Relaxed crystal structures

Ba6Hf5S16 (I4/mmm), relaxed in r2SCAN+rVV10:
{"group": "I4/mmm", "cell": {"a": 4.967, "c": 55.349}, "sites": [["Ba", "4e", 0, 0, 0.282], ["Ba", "4e", 0, 0, 0.3672], ["Ba", "4e", 0, 0, 0.4555], ["Hf", "2a", 0, 0, 0], ["Hf", "4e", 0, 0, 0.0903], ["Hf", "4e", 0, 0, 0.1813], ["S", "4c", 0, 0.5, 0], ["S", "4e", 0, 0, 0.045], ["S", "4e", 0, 0, 0.135], ["S", "4e", 0, 0, 0.2261], ["S", "8g", 0, 0.5, 0.0897], ["S", "8g", 0, 0.5, 0.1788]]}

Hf3S (I-4), relaxed in r2SCAN+rVV10:
{"group": "I-4", "cell": {"a": 10.707, "c": 5.172}, "sites": [["Hf", "8g", 0.0866, 0.1044, 0.2264], ["Hf", "8g", 0.3631, 0.0203, 0.9807], ["Hf", "8g", 0.1809, 0.2157, 0.7379], ["S", "8g", 0.2897, 0.0377, 0.4741]]}

Hf4S (P63/mmc), relaxed in r2SCAN+rVV10:
{"group": "P6_3/mmc", "cell": {"a": 3.285, "c": 21.877}, "sites": [["Hf", "4f", "1/3", "2/3", 0.1682], ["Hf", "4f", "2/3", "1/3", 0.0578], ["S", "2b", 0, 0, 0.25]]}

Hf9S (P-6m2), relaxed in r2SCAN+rVV10:
{"group": "P-6m2", "cell": {"a": 3.236, "c": 23.493}, "sites": [["S", "1a", 0, 0, 0], ["Hf", "2h", "1/3", "2/3", 0.0768], ["Hf", "2i", "2/3", "1/3", 0.181], ["Hf", "2h", "1/3", "2/3", 0.2882], ["Hf", "2i", "2/3", "1/3", 0.3941], ["Hf", "1d", "1/3", "2/3", 0.5]]}
